Relaxed crystal structures

Ca2LaAu3 (Cmmm), relaxed in r2SCAN:
{"group": "Cmmm", "cell": {"a": 5.184, "b": 15.539, "c": 3.666}, "sites": [["Ca", "4i", 0, 0.3299, 0], ["La", "2a", 0, 0, 0], ["Au", "2c", 0.5, 0, 0.5], ["Au", "4j", 0, 0.1661, 0.5]]}

Sr3Hg2Tl (Cmmm), relaxed in r2SCAN:
{"group": "Cmmm", "cell": {"a": 5.638, "b": 16.932, "c": 4.025}, "sites": [["Sr", "2a", 0, 0, 0], ["Sr", "4i", 0, 0.3309, 0], ["Hg", "4j", 0, 0.1639, 0.5], ["Tl", "2c", 0.5, 0, 0.5]]}

Ca2LaHg3 (Cmmm), relaxed in r2SCAN:
{"group": "Cmmm", "cell": {"a": 5.406, "b": 16.151, "c": 3.802}, "sites": [["Ca", "4i", 0, 0.3315, 0], ["La", "2a", 0, 0, 0], ["Hg", "2c", 0.5, 0, 0.5], ["Hg", "4j", 0, 0.1686, 0.5]]}

Sr3Tl2Sn (Cmmm), relaxed in r2SCAN:
{"group": "Cmmm", "cell": {"a": 5.774, "b": 17.692, "c": 3.933}, "sites": [["Sr", "2a", 0, 0, 0], ["Sr", "4i", 0, 0.3394, 0], ["Tl", "4j", 0, 0.1789, 0.5], ["Sn", "2c", 0.5, 0, 0.5]]}

Mg3AuCd2 (Cmmm), relaxed in r2SCAN:
{"group": "Cmmm", "cell": {"a": 4.776, "b": 14.473, "c": 3.39}, "sites": [["Mg", "2a", 0, 0, 0], ["Mg", "4i", 0, 0.3488, 0], ["Au", "2c", 0.5, 0, 0.5], ["Cd", "4j", 0, 0.1759, 0.5]]}

Sr2LaAu3 (Cmmm), relaxed in r2SCAN:
{"group": "Cmmm", "cell": {"a": 5.336, "b": 16.164, "c": 3.794}, "sites": [["Sr", "4i", 0, 0.3307, 0], ["La", "2a", 0, 0, 0], ["Au", "2c", 0.5, 0, 0.5], ["Au", "4j", 0, 0.1555, 0.5]]}

Ca2LaAg3 (Cmmm), relaxed in r2SCAN:
{"group": "Cmmm", "cell": {"a": 5.298, "b": 15.848, "c": 3.689}, "sites": [["Ca", "4i", 0, 0.3314, 0], ["La", "2a", 0, 0, 0], ["Ag", "2c", 0.5, 0, 0.5], ["Ag", "4j", 0, 0.167, 0.5]]}

Ca2LaCd3 (Cmmm), relaxed in r2SCAN:
{"group": "Cmmm", "cell": {"a": 5.487, "b": 16.389, "c": 3.84}, "sites": [["Ca", "4i", 0, 0.3328, 0], ["La", "2a", 0, 0, 0], ["Cd", "2c", 0.5, 0, 0.5], ["Cd", "4j", 0, 0.1692, 0.5]]}
